Relaxed structures from a DFT study of these cases:
- the reaction Mo(PhEt)2 → Mo(PhEt)* + PhEt (Mo(PhEt)2 = bis(ethylbenzene)molybdenum) on amorphous SiO2 with 4.1 OH per nm²
- the reaction O-H* + Mo(PhEt)2 → O-Mo(PhEt)(PhEt·H)* (Mo(PhEt)2 = bis(ethylbenzene)molybdenum) on amorphous SiO2 with 4.1 OH per nm²
- bis(ethylbenzene)molybdenum adsorbed on amorphous SiO2 with 4.1 OH per nm²

They can include metastable forms and reference structures, such as a clean host or a free molecule. Learned potentials proposed many of the starting structures, and made any amorphous part.

A slab (C16H32MoO60Si29), relaxed in r2SCAN+rVV10 with the first 34 atoms held:
138
Lattice="12.0481 0 0 -0.1842 12.0409 0 0 0 32.5" pbc="T T F"
H 6.495 8.504 6
H 1.397 2.37 6.221
H 5.891 4.253 6.189
H 11.44 11.547 6.236
O 0.269 11.59 6.618
O 0.771 2.226 6.933
O 8.161 3.645 7.092
H 10.634 4.226 7.212
Si 6.606 3.958 7.436
Si 6.571 8.685 7.449
Si 0.771 0.764 7.654
O 7.192 10.182 7.744
H 2.94 4.14 7.884
Si 9.444 3.98 8.027
O 5.941 2.668 8.148
O 7.549 7.546 8.092
O 5.076 8.57 8.086
O 2.237 0.405 8.21
O 6.488 5.182 8.481
O 9.145 0.083 8.704
O 11.695 0.874 8.784
O 9.067 5.368 8.81
O 3.884 10.753 8.875
O 9.703 2.679 8.951
Si 7.654 6.183 8.968
Si 7.948 10.878 9
Si 3.326 0.06 9.346
Si 10.2 1.178 9.301
Si 4.285 9.267 9.312
O 8.806 9.659 9.647
O 2.968 8.441 9.835
O 6.863 11.426 10.101
O 5.329 9.28 10.562
O 2.308 11.819 10.685
Si 3.011 4.302 9.332
O 3.005 5.896 9.482
O 4.473 1.164 9.662
Si 5.367 2.515 9.672
O 4.378 3.744 9.99
O 1.791 3.611 10.149
O 7.322 6.419 10.537
Si 2.844 7.029 10.591
O 6.53 2.627 10.816
O 10.365 1.099 10.902
Si 9.209 9.465 11.205
O 1.408 6.802 11.319
O 10.709 9.976 11.435
O 11.728 3.288 11.577
O 4.128 7.043 11.597
Si 1.295 3.329 11.666
O 9.01 7.954 11.712
Si 7.124 11.487 11.704
O 9.055 3.176 11.791
Si 10.463 2.352 11.933
Si 4.967 8.411 11.917
O 7.986 0.859 12.017
Si 7.621 2.429 12.009
Si 7.662 7.081 11.965
Si 2.015 0.3 12.135
O 8.192 10.352 12.094
O 1.96 1.933 12.194
O 0.337 11.806 12.358
O 6.413 7.996 12.494
O 1.704 4.583 12.649
Si 11.446 10.565 12.746
O 5.894 11.336 12.745
Si 1.193 6.132 12.791
O 3.988 9.284 12.856
O 7.949 6.044 13.168
O 0.302 9.326 13.26
O 2.786 11.662 13.259
O 10.746 1.797 13.417
O 11.745 6.139 13.438
O 7.149 2.733 13.528
O 1.984 7.195 13.751
O 10.334 11.16 13.781
Si 3.391 10.32 13.951
Si 1.197 8.513 14.338
Si 10.343 0.611 14.45
H 2.852 2.925 14.368
Si 5.985 11.277 14.396
H 8.033 10.377 14.538
Si 8.273 6.449 14.72
O 9.71 7.222 14.734
O 8.791 0.901 14.797
Si 7.447 1.829 14.874
H 0.52 3.671 14.893
Si 11.217 6.695 14.898
O 2.298 9.551 14.875
O 7.139 10.233 14.873
O 4.587 10.709 14.946
O 6.275 0.722 14.992
H 7.014 8.275 15.175
C 2.42 2.716 15.337
O 7.118 7.336 15.392
O 0.139 7.907 15.405
H 3.584 6.392 15.539
C 1.114 3.165 15.646
O 8.459 5.088 15.603
O 11.289 0.557 15.741
H 7.686 3.684 16.036
H 9.342 5.014 16.004
O 11.183 5.526 16.026
H 11.775 1.327 16.066
H 4.171 1.668 16.071
O 7.4 2.757 16.174
C 3.165 1.999 16.305
H 5.369 4.882 16.402
H -0.018 5.222 16.408
C 3.511 5.989 16.541
C 0.572 2.928 16.945
C 4.522 5.133 17.03
H 1.626 6.969 16.992
H 11.619 3.266 17.196
Mo 2.555 3.995 17.208
C 2.396 6.299 17.352
H 3.195 11.126 17.371
C 2.632 1.736 17.592
C 1.337 2.221 17.913
H 5.897 3.058 18.107
C 4.454 4.603 18.347
H 4.47 1.07 18.435
H 7.139 5.208 18.416
C 2.908 11.449 18.373
H 1.841 11.253 18.494
C 3.4 0.895 18.569
C 2.3 5.76 18.659
H 0.923 2.034 18.897
C 5.583 3.767 18.876
H 3.454 10.839 19.094
C 3.334 4.931 19.152
C 6.78 4.633 19.273
H 1.45 5.999 19.286
H 3.148 1.201 19.589
H 7.603 4.013 19.634
H 5.234 3.188 19.735
H 6.513 5.342 20.059
H 3.265 4.518 20.152

A slab (C16H32MoO60Si29), relaxed in r2SCAN+rVV10 with the first 34 atoms held:
138
Lattice="12.0481 0 0 -0.1842 12.0409 0 0 0 32.5" pbc="T T F"
H 6.495 8.504 6
H 1.397 2.37 6.221
H 5.891 4.253 6.189
H 11.44 11.547 6.236
O 0.269 11.59 6.618
O 0.771 2.226 6.933
O 8.161 3.645 7.092
H 10.634 4.226 7.212
Si 6.606 3.958 7.436
Si 6.571 8.685 7.449
Si 0.771 0.764 7.654
O 7.192 10.182 7.744
H 2.94 4.14 7.884
Si 9.444 3.98 8.027
O 5.941 2.668 8.148
O 7.549 7.546 8.092
O 5.076 8.57 8.086
O 2.237 0.405 8.21
O 6.488 5.182 8.481
O 9.145 0.083 8.704
O 11.695 0.874 8.784
O 9.067 5.368 8.81
O 3.884 10.753 8.875
O 9.703 2.679 8.951
Si 7.654 6.183 8.968
Si 7.948 10.878 9
Si 3.326 0.06 9.346
Si 10.2 1.178 9.301
Si 4.285 9.267 9.312
O 8.806 9.659 9.647
O 2.968 8.441 9.835
O 6.863 11.426 10.101
O 5.329 9.28 10.562
O 2.308 11.819 10.685
Si 3.005 4.297 9.332
O 3.016 5.893 9.465
O 4.475 1.162 9.663
Si 5.362 2.518 9.667
O 4.372 3.742 9.989
O 1.79 3.605 10.156
O 7.32 6.416 10.538
Si 2.854 7.022 10.577
O 6.532 2.648 10.8
O 10.358 1.094 10.902
Si 9.198 9.471 11.214
O 1.415 6.795 11.289
O 10.695 9.974 11.479
O 11.731 3.268 11.585
O 4.134 7.037 11.586
Si 1.299 3.315 11.677
O 8.996 7.959 11.714
Si 7.115 11.497 11.706
O 9.057 3.181 11.796
Si 10.459 2.345 11.934
Si 4.961 8.409 11.915
O 7.974 0.874 11.993
Si 7.615 2.442 11.991
Si 7.65 7.086 11.965
Si 2.01 0.287 12.135
O 8.19 10.371 12.104
O 1.957 1.915 12.198
O 0.335 11.783 12.349
O 6.409 8.01 12.489
O 1.695 4.576 12.646
Si 1.189 6.122 12.753
Si 11.463 10.544 12.778
O 5.884 11.362 12.753
O 3.984 9.274 12.862
O 7.919 6.062 13.183
O 11.714 6.171 13.33
O 0.297 9.297 13.302
O 2.756 11.628 13.27
O 10.721 1.78 13.421
O 7.121 2.743 13.507
O 1.984 7.16 13.733
O 10.421 11.162 13.873
Si 3.368 10.289 13.964
Si 1.193 8.45 14.36
Si 5.946 11.314 14.405
Si 10.292 0.615 14.458
H 3.778 1.8 14.468
H 8.007 10.471 14.625
O 8.711 0.814 14.705
Si 8.222 6.522 14.729
O 9.689 7.243 14.719
Si 7.431 1.828 14.837
Si 11.176 6.643 14.808
H 4.952 3.954 14.902
O 2.293 9.499 14.893
O 7.104 10.28 14.902
O 6.223 0.764 15.002
C 3.276 2.583 15.023
O 4.559 10.718 14.951
H 7.023 8.413 15.121
C 3.946 3.802 15.283
H 4.102 6.665 15.266
H 1.456 1.431 15.356
O 7.099 7.474 15.355
O 0.137 7.787 15.402
C 1.967 2.372 15.518
O 8.331 5.198 15.675
O 11.121 0.719 15.842
H 11.828 4.756 15.84
O 11.064 5.352 15.794
H 9.255 5.018 15.931
H 7.694 3.717 15.979
C 3.33 4.843 16.03
O 7.606 2.75 16.127
C 4.078 6.136 16.228
C 1.342 3.388 16.291
H 10.78 1.295 16.529
C 2.022 4.621 16.544
H 5.121 5.898 16.455
H 0.377 3.189 16.753
H 2.521 7.424 17.047
H 1.549 5.378 17.159
Mo 3.29 2.906 17.273
C 3.522 7.064 17.296
H 4.164 7.939 17.407
H 4.52 0.109 17.529
H 6.173 1.964 17.744
C 4.264 0.999 18.092
H 6.501 4.387 18.14
C 5.2 2.05 18.211
H 3.461 6.559 18.263
H 2.247 0.337 18.555
C 2.976 1.132 18.664
C 4.872 3.251 18.896
C 5.894 4.34 19.048
H 5.386 5.304 19.139
C 2.645 2.31 19.38
C 3.588 3.358 19.494
H 1.661 2.417 19.823
H 3.321 4.267 20.023
H 7.328 3.161 20.172
C 6.798 4.111 20.261
H 7.539 4.908 20.354
H 6.213 4.081 21.182

A slab (C16H32MoO60Si29), relaxed in r2SCAN+rVV10 with the first 34 atoms held:
138
Lattice="12.0481 0 0 -0.1842 12.0409 0 0 0 32.5" pbc="T T F"
H 6.495 8.504 6
H 1.397 2.37 6.221
H 5.891 4.253 6.189
H 11.44 11.547 6.236
O 0.269 11.59 6.618
O 0.771 2.226 6.933
O 8.161 3.645 7.092
H 10.634 4.226 7.212
Si 6.606 3.958 7.436
Si 6.571 8.685 7.449
Si 0.771 0.764 7.654
O 7.192 10.182 7.744
H 2.94 4.14 7.884
Si 9.444 3.98 8.027
O 5.941 2.668 8.148
O 7.549 7.546 8.092
O 5.076 8.57 8.086
O 2.237 0.405 8.21
O 6.488 5.182 8.481
O 9.145 0.083 8.704
O 11.695 0.874 8.784
O 9.067 5.368 8.81
O 3.884 10.753 8.875
O 9.703 2.679 8.951
Si 7.654 6.183 8.968
Si 7.948 10.878 9
Si 3.326 0.06 9.346
Si 10.2 1.178 9.301
Si 4.285 9.267 9.312
O 8.806 9.659 9.647
O 2.968 8.441 9.835
O 6.863 11.426 10.101
O 5.329 9.28 10.562
O 2.308 11.819 10.685
Si 3.008 4.295 9.331
O 3.007 5.891 9.459
O 4.472 1.164 9.663
Si 5.365 2.517 9.669
O 4.376 3.744 9.989
O 1.797 3.6 10.16
O 7.32 6.423 10.535
Si 2.853 7.02 10.572
O 6.535 2.639 10.8
O 10.354 1.092 10.904
Si 9.199 9.476 11.215
O 1.414 6.79 11.287
O 10.685 10.004 11.494
O 11.734 3.256 11.587
O 4.14 7.025 11.573
Si 1.301 3.313 11.679
O 9.002 7.962 11.714
Si 7.111 11.491 11.704
O 9.054 3.171 11.806
Si 10.457 2.337 11.944
Si 4.962 8.399 11.908
O 7.962 0.867 12.014
Si 7.609 2.438 12.005
Si 7.655 7.087 11.964
Si 2.016 0.286 12.138
O 8.184 10.365 12.105
O 1.969 1.919 12.216
O 0.339 11.797 12.376
O 6.408 8.004 12.491
O 1.691 4.575 12.653
O 5.873 11.327 12.734
Si 1.182 6.124 12.752
O 3.959 9.258 12.834
Si 11.438 10.575 12.804
O 7.931 6.049 13.166
O 11.713 6.164 13.344
O 0.265 9.316 13.32
O 2.776 11.633 13.264
O 10.731 1.787 13.434
O 7.103 2.751 13.51
O 1.972 7.168 13.73
Si 3.372 10.279 13.942
O 10.396 11.2 13.897
Si 1.18 8.46 14.353
Si 5.954 11.282 14.385
Si 10.278 0.661 14.512
H 8.028 10.458 14.604
O 8.698 0.89 14.748
H 3.485 1.823 14.717
H 0.998 2.12 14.736
Si 8.233 6.463 14.722
O 9.687 7.213 14.731
Si 11.183 6.643 14.825
Si 7.371 1.841 14.856
O 2.286 9.507 14.876
O 7.127 10.273 14.89
O 4.578 10.658 14.93
O 6.189 0.739 14.962
H 7.019 8.327 15.141
O 7.099 7.389 15.371
O 0.135 7.801 15.407
C 3.005 2.344 15.535
C 1.599 2.489 15.56
O 8.37 5.11 15.62
O 11.1 5.377 15.841
O 10.975 0.843 15.941
H 9.284 4.951 15.913
H 7.584 3.693 16.039
H 11.871 4.81 15.994
H 11.932 0.832 16.132
O 7.33 2.755 16.164
H 4.858 2.731 16.597
C 3.783 2.863 16.596
H 11.934 3.141 16.737
C 0.97 3.151 16.658
H 3.162 10.731 16.855
H 0.664 10.803 16.874
Mo 2.22 1.49 17.525
H 5.258 11.911 17.536
C 2.644 11.316 17.601
C 1.229 11.364 17.611
C 3.155 3.55 17.664
C 1.745 3.7 17.722
H 0.741 6.313 17.741
H 3.758 3.936 18.479
C 0.736 0.09 18.587
H 11.702 0.145 18.582
H 2.284 6.278 18.592
C 4.904 11.918 18.57
C 3.406 12.019 18.569
C 1.235 5.982 18.656
C 1.109 4.469 18.846
H 4.996 9.763 18.813
H 0.055 4.185 18.927
H 5.512 0.769 19.04
H 6.479 10.6 19.28
C 5.39 10.661 19.293
H 0.782 6.519 19.491
C 2.898 0.726 19.556
C 1.482 0.796 19.561
H 1.587 4.182 19.787
H 3.467 1.287 20.29
H 0.973 1.395 20.305
H 5.059 10.655 20.334

A slab (C16H32MoO60Si29), relaxed in r2SCAN+rVV10 with the first 34 atoms held:
138
Lattice="12.0481 0 0 -0.1842 12.0409 0 0 0 32.5" pbc="T T F"
H 6.495 8.504 6
H 1.397 2.37 6.221
H 5.891 4.253 6.189
H 11.44 11.547 6.236
O 0.269 11.59 6.618
O 0.771 2.226 6.933
O 8.161 3.645 7.092
H 10.634 4.226 7.212
Si 6.606 3.958 7.436
Si 6.571 8.685 7.449
Si 0.771 0.764 7.654
O 7.192 10.182 7.744
H 2.94 4.14 7.884
Si 9.444 3.98 8.027
O 5.941 2.668 8.148
O 7.549 7.546 8.092
O 5.076 8.57 8.086
O 2.237 0.405 8.21
O 6.488 5.182 8.481
O 9.145 0.083 8.704
O 11.695 0.874 8.784
O 9.067 5.368 8.81
O 3.884 10.753 8.875
O 9.703 2.679 8.951
Si 7.654 6.183 8.968
Si 7.948 10.878 9
Si 3.326 0.06 9.346
Si 10.2 1.178 9.301
Si 4.285 9.267 9.312
O 8.806 9.659 9.647
O 2.968 8.441 9.835
O 6.863 11.426 10.101
O 5.329 9.28 10.562
O 2.308 11.819 10.685
Si 3.013 4.3 9.332
O 3.006 5.894 9.48
O 4.473 1.164 9.662
Si 5.368 2.515 9.672
O 4.381 3.745 9.99
O 1.797 3.604 10.15
O 7.322 6.418 10.537
Si 2.843 7.028 10.589
O 6.533 2.624 10.815
O 10.366 1.099 10.902
Si 9.209 9.464 11.205
O 1.405 6.797 11.311
O 10.708 9.976 11.437
O 11.732 3.289 11.576
O 4.127 7.042 11.594
Si 1.3 3.326 11.668
O 9.01 7.953 11.711
Si 7.124 11.487 11.704
O 9.057 3.176 11.789
Si 10.465 2.353 11.932
Si 4.966 8.409 11.916
O 7.988 0.858 12.019
Si 7.623 2.428 12.008
Si 7.662 7.081 11.965
Si 2.016 0.298 12.137
O 8.19 10.351 12.094
O 1.96 1.931 12.204
O 0.339 11.8 12.362
O 6.412 7.994 12.493
O 1.71 4.583 12.646
O 5.893 11.336 12.744
Si 1.194 6.131 12.785
Si 11.441 10.565 12.75
O 3.989 9.282 12.856
O 7.95 6.046 13.169
O 0.285 9.323 13.278
O 2.788 11.659 13.26
O 10.749 1.8 13.416
O 11.75 6.13 13.441
O 7.15 2.735 13.526
O 1.985 7.202 13.736
O 10.325 11.165 13.778
Si 3.392 10.316 13.951
Si 1.196 8.51 14.341
Si 10.344 0.616 14.449
H 2.931 3.083 14.434
Si 5.986 11.277 14.394
H 8.035 10.378 14.529
Si 8.279 6.452 14.719
O 9.717 7.221 14.731
O 8.795 0.913 14.806
Si 7.446 1.833 14.874
H 0.548 3.693 14.891
Si 11.222 6.683 14.902
O 2.298 9.548 14.875
O 7.144 10.236 14.869
O 4.59 10.705 14.945
O 6.277 0.722 14.989
H 7.022 8.281 15.173
C 2.479 2.835 15.386
O 7.127 7.343 15.393
O 0.154 7.885 15.414
O 8.456 5.091 15.603
O 11.299 0.553 15.734
C 1.142 3.205 15.655
H 3.166 6.708 15.806
H 7.668 3.692 16.034
H 9.338 5.013 16.006
O 11.17 5.514 16.027
H 11.786 1.322 16.061
H 4.261 1.876 16.167
O 7.387 2.763 16.172
C 3.23 2.146 16.369
H -0.035 5.216 16.431
H 5.141 5.34 16.435
C 3.188 6.218 16.77
C 0.57 2.919 16.931
C 4.308 5.432 17.123
H 11.596 3.208 17.155
Mo 2.477 4.082 17.295
H 1.248 6.959 17.398
H 3.412 11.275 17.382
C 2.667 1.823 17.629
C 2.096 6.339 17.66
C 1.336 2.229 17.912
H 5.904 3.37 17.966
H 7.006 5.603 18.252
C 4.372 4.79 18.389
C 3.067 11.554 18.379
H 4.51 1.261 18.533
H 2.011 11.285 18.453
C 3.449 1.012 18.62
C 5.606 4.03 18.783
H 0.899 2 18.877
C 2.13 5.675 18.91
C 6.767 4.973 19.111
H 3.623 10.963 19.107
C 3.273 4.923 19.272
H 7.661 4.404 19.374
H 3.138 1.275 19.635
H 5.381 3.398 19.646
H 1.297 5.761 19.597
H 6.519 5.63 19.947
H 3.303 4.417 20.23

A slab (C16H32MoO60Si29), relaxed in r2SCAN+rVV10 with the first 34 atoms held:
138
Lattice="12.0481 0 0 -0.1842 12.0409 0 0 0 32.5" pbc="T T F"
H 6.495 8.504 6
H 1.397 2.37 6.221
H 5.891 4.253 6.189
H 11.44 11.547 6.236
O 0.269 11.59 6.618
O 0.771 2.226 6.933
O 8.161 3.645 7.092
H 10.634 4.226 7.212
Si 6.606 3.958 7.436
Si 6.571 8.685 7.449
Si 0.771 0.764 7.654
O 7.192 10.182 7.744
H 2.94 4.14 7.884
Si 9.444 3.98 8.027
O 5.941 2.668 8.148
O 7.549 7.546 8.092
O 5.076 8.57 8.086
O 2.237 0.405 8.21
O 6.488 5.182 8.481
O 9.145 0.083 8.704
O 11.695 0.874 8.784
O 9.067 5.368 8.81
O 3.884 10.753 8.875
O 9.703 2.679 8.951
Si 7.654 6.183 8.968
Si 7.948 10.878 9
Si 3.326 0.06 9.346
Si 10.2 1.178 9.301
Si 4.285 9.267 9.312
O 8.806 9.659 9.647
O 2.968 8.441 9.835
O 6.863 11.426 10.101
O 5.329 9.28 10.562
O 2.308 11.819 10.685
Si 3.018 4.296 9.328
O 3.016 5.892 9.452
O 4.469 1.164 9.659
Si 5.361 2.514 9.663
O 4.388 3.749 9.99
O 1.812 3.588 10.146
O 7.326 6.422 10.537
Si 2.852 7.018 10.567
O 6.538 2.606 10.784
O 10.344 1.098 10.905
Si 9.198 9.477 11.218
O 1.406 6.787 11.266
O 11.734 3.283 11.53
O 10.669 10.025 11.53
O 4.138 7.022 11.569
Si 1.303 3.318 11.664
O 9.003 7.964 11.722
Si 7.1 11.486 11.701
O 9.037 3.182 11.751
Si 10.454 2.38 11.903
Si 4.958 8.396 11.909
Si 7.609 2.436 11.987
Si 7.658 7.082 11.968
Si 2.008 0.284 12.144
O 7.946 0.856 12.074
O 8.17 10.358 12.104
O 1.948 1.917 12.21
O 0.33 11.798 12.405
O 6.405 7.989 12.497
O 1.698 4.583 12.625
Si 1.189 6.13 12.74
O 5.846 11.277 12.695
O 3.955 9.248 12.841
Si 11.383 10.623 12.854
O 7.953 6.04 13.165
O 2.777 11.628 13.264
O 10.714 1.881 13.408
O 11.73 6.13 13.355
O 0.154 9.363 13.449
O 7.101 2.805 13.476
O 1.95 7.222 13.687
H 3.996 2.815 13.868
Si 3.369 10.273 13.95
O 10.292 11.307 13.883
H 5.528 4.729 14.303
Si 5.959 11.247 14.343
Si 1.151 8.474 14.381
H 8.015 10.365 14.379
Si 10.269 0.788 14.5
C 3.846 3.451 14.732
Si 8.276 6.397 14.729
Si 7.293 1.909 14.837
O 9.739 7.104 14.791
O 7.168 10.272 14.834
O 6.228 0.714 14.857
O 8.742 1.148 14.91
Si 11.245 6.557 14.865
O 2.271 9.52 14.88
O 4.589 10.647 14.928
C 4.67 4.586 14.954
H 7.063 8.269 15.149
O 7.163 7.339 15.4
O 0.165 7.74 15.443
H 2.098 2.359 15.478
C 2.778 3.189 15.646
O 8.375 5.01 15.586
O 11.259 0.985 15.765
H 9.267 4.832 15.926
O 11.216 5.265 15.856
H 7.358 3.757 16.037
H -0.009 4.799 16.048
O 6.946 2.865 16.096
C 4.565 5.382 16.122
H 5.241 6.212 16.285
H 11.15 0.422 16.533
C 2.551 4.103 16.722
Mo 4.627 3.252 16.818
H 4.379 0.163 16.983
C 3.504 5.122 17.052
H 3.17 7.873 17.097
H 1.812 3.838 17.48
H 1.609 7.141 17.475
C 4.74 0.947 17.637
H 6.706 0 17.907
C 2.61 7.334 17.864
C 6.093 0.866 18.136
C 3.314 6.028 18.233
H 2.716 1.54 18.254
C 3.78 1.745 18.308
H 4.295 6.249 18.666
H 2.514 7.989 18.732
C 6.583 1.928 18.825
H 8.58 1.213 18.898
C 4.272 2.847 19.034
C 5.677 3.047 19.002
H 8.429 2.965 18.988
H 2.736 5.51 19.005
C 7.986 2.021 19.335
H 6.069 3.953 19.457
H 3.602 3.505 19.574
C 8.079 1.964 20.862
H 7.686 1.016 21.233
H 9.112 2.065 21.2
H 7.494 2.765 21.318

A slab (C16H32MoO60Si29), relaxed in r2SCAN+rVV10 with the first 34 atoms held:
138
Lattice="12.0481 0 0 -0.1842 12.0409 0 0 0 32.5" pbc="T T F"
H 6.495 8.504 6
H 1.397 2.37 6.221
H 5.891 4.253 6.189
H 11.44 11.547 6.236
O 0.269 11.59 6.618
O 0.771 2.226 6.933
O 8.161 3.645 7.092
H 10.634 4.226 7.212
Si 6.606 3.958 7.436
Si 6.571 8.685 7.449
Si 0.771 0.764 7.654
O 7.192 10.182 7.744
H 2.94 4.14 7.884
Si 9.444 3.98 8.027
O 5.941 2.668 8.148
O 7.549 7.546 8.092
O 5.076 8.57 8.086
O 2.237 0.405 8.21
O 6.488 5.182 8.481
O 9.145 0.083 8.704
O 11.695 0.874 8.784
O 9.067 5.368 8.81
O 3.884 10.753 8.875
O 9.703 2.679 8.951
Si 7.654 6.183 8.968
Si 7.948 10.878 9
Si 3.326 0.06 9.346
Si 10.2 1.178 9.301
Si 4.285 9.267 9.312
O 8.806 9.659 9.647
O 2.968 8.441 9.835
O 6.863 11.426 10.101
O 5.329 9.28 10.562
O 2.308 11.819 10.685
Si 3.004 4.28 9.324
O 2.983 5.875 9.464
O 4.473 1.163 9.661
Si 5.362 2.517 9.668
O 4.374 3.743 9.991
O 1.788 3.538 10.104
O 7.331 6.409 10.543
Si 2.837 7.019 10.561
O 6.534 2.635 10.795
O 10.358 1.099 10.905
O 1.378 6.819 11.248
Si 9.195 9.476 11.218
O 10.682 9.993 11.519
Si 1.308 3.294 11.635
O 11.736 3.272 11.579
O 4.124 7.02 11.564
O 8.999 7.963 11.716
Si 7.104 11.496 11.705
O 9.048 3.182 11.787
Si 10.454 2.357 11.931
Si 4.958 8.388 11.903
O 7.962 0.87 12.026
Si 7.607 2.443 12
Si 7.659 7.08 11.973
Si 2.012 0.268 12.146
O 8.171 10.363 12.101
O 1.949 1.902 12.198
O 0.345 11.757 12.418
O 1.75 4.589 12.54
O 6.4 7.984 12.489
Si 1.195 6.119 12.704
O 5.862 11.343 12.731
Si 11.406 10.565 12.848
O 3.977 9.245 12.851
O 7.95 6.077 13.202
O 2.785 11.61 13.258
O 10.715 1.821 13.428
O 11.763 6.067 13.368
O 0.177 9.296 13.434
O 7.1 2.778 13.499
O 1.982 7.185 13.663
O 10.322 11.224 13.881
Si 3.381 10.266 13.953
H 4.054 5.483 14.116
Si 1.182 8.43 14.374
Si 5.945 11.31 14.382
Si 10.267 0.69 14.5
H 0.581 2.635 14.603
H 8.041 10.537 14.565
Si 8.3 6.512 14.744
O 9.797 7.153 14.742
O 8.702 0.964 14.785
H 5.526 4.834 14.829
Si 7.349 1.883 14.858
Si 11.264 6.522 14.87
H 5.183 6.567 14.943
O 2.291 9.486 14.877
O 7.15 10.327 14.872
O 4.58 10.671 14.941
O 6.185 0.765 14.956
H 1.691 4.839 15.045
C 4.734 5.576 14.964
H 7.187 8.473 15.133
C 1.469 2.683 15.223
O 7.261 7.541 15.395
C 2.088 3.928 15.474
O 0.239 7.662 15.454
H 1.559 0.545 15.606
O 8.351 5.171 15.675
C 2.035 1.504 15.768
O 11.125 0.735 15.855
O 11.125 5.243 15.86
H 7.547 3.75 16.028
H 9.258 4.971 15.968
H 11.572 1.518 16.217
O 7.284 2.814 16.155
C 3.281 4.023 16.229
H 11.882 4.733 16.219
C 3.992 5.34 16.284
H 3.263 6.142 16.443
C 3.209 1.586 16.548
C 3.829 2.837 16.772
H 3.638 0.686 16.973
H 4.691 5.365 17.124
H 4.74 2.891 17.357
Mo 1.654 2.971 17.489
H 10.631 3.189 17.967
C 11.61 3.162 18.433
H 11.873 5.318 18.394
H 11.639 0.998 18.641
C 0.265 4.368 18.677
C 0.124 1.921 18.826
H 2.029 6.368 18.8
C 1.541 4.358 19.296
C 1.38 1.901 19.479
H 3.342 5.465 19.536
C 2.264 5.642 19.584
C 2.082 3.108 19.706
H 1.818 0.957 19.777
H 3.06 3.082 20.174
C 1.89 6.214 20.953
H 0.82 6.421 21.008
H 2.427 7.144 21.147
H 2.133 5.507 21.748

A slab (H12O60Si29), relaxed in r2SCAN+rVV10 with the first 34 atoms held:
101
Lattice="12.0481 0 0 -0.1842 12.0409 0 0 0 32.5" pbc="T T F"
H 6.495 8.504 6
H 1.397 2.37 6.221
H 5.891 4.253 6.189
H 11.44 11.547 6.236
O 0.269 11.59 6.618
O 0.771 2.226 6.933
O 8.161 3.645 7.092
H 10.634 4.226 7.212
Si 6.606 3.958 7.436
Si 6.571 8.685 7.449
Si 0.771 0.764 7.654
O 7.192 10.182 7.744
H 2.94 4.14 7.884
Si 9.444 3.98 8.027
O 5.941 2.668 8.148
O 7.549 7.546 8.092
O 5.076 8.57 8.086
O 2.237 0.405 8.21
O 6.488 5.182 8.481
O 9.145 0.083 8.704
O 11.695 0.874 8.784
O 9.067 5.368 8.81
O 3.884 10.753 8.875
O 9.703 2.679 8.951
Si 7.654 6.183 8.968
Si 7.948 10.878 9
Si 3.326 0.06 9.346
Si 10.2 1.178 9.301
Si 4.285 9.267 9.312
O 8.806 9.659 9.647
O 2.968 8.441 9.835
O 6.863 11.426 10.101
O 5.329 9.28 10.562
O 2.308 11.819 10.685
Si 3.026 4.29 9.323
O 3.037 5.886 9.445
O 4.471 1.162 9.659
Si 5.365 2.512 9.663
O 4.391 3.746 9.991
O 1.817 3.564 10.125
O 7.337 6.412 10.543
Si 2.857 7.013 10.556
O 6.542 2.621 10.781
O 10.364 1.106 10.902
O 1.403 6.765 11.231
Si 9.169 9.493 11.226
O 11.758 3.281 11.543
O 10.639 10.048 11.524
Si 1.329 3.296 11.648
O 4.129 7.03 11.575
O 9.057 3.206 11.717
O 9.013 7.972 11.706
Si 7.087 11.514 11.71
Si 10.463 2.391 11.891
Si 4.973 8.39 11.915
O 7.983 0.876 12.023
Si 7.633 2.451 11.965
Si 7.689 7.075 11.97
Si 1.99 0.269 12.135
O 8.119 10.35 12.109
O 1.963 1.902 12.213
O 0.3 11.809 12.363
O 6.41 7.949 12.506
O 1.765 4.559 12.595
Si 1.186 6.085 12.691
O 5.827 11.422 12.728
Si 11.392 10.611 12.834
O 4.016 9.245 12.893
O 8.048 6.053 13.168
O 11.719 6.032 13.275
O 2.707 11.569 13.259
O 10.682 1.896 13.406
O 0.173 9.348 13.4
O 7.157 2.818 13.466
O 1.917 7.173 13.666
O 10.355 11.284 13.912
Si 3.334 10.247 13.969
Si 1.094 8.413 14.357
Si 5.87 11.417 14.384
Si 10.281 0.763 14.475
Si 8.376 6.495 14.704
O 8.71 0.957 14.812
Si 7.394 1.944 14.835
H 7.58 8.681 14.824
H 7.965 10.756 14.762
O 6.174 0.88 14.943
Si 11.453 6.206 14.897
O 2.247 9.434 14.876
O 7.065 10.444 14.91
O 4.507 10.77 14.939
O 8.33 8.08 14.954
O 9.872 6.061 15.125
O 0.049 7.652 15.354
O 7.308 5.662 15.633
H 11.936 4.178 15.734
O 0.2 5.086 15.749
O 11.223 1.062 15.758
H 7.366 3.893 15.906
O 7.471 2.939 16.083
H 11.204 0.47 16.51
H 7.118 6.051 16.49
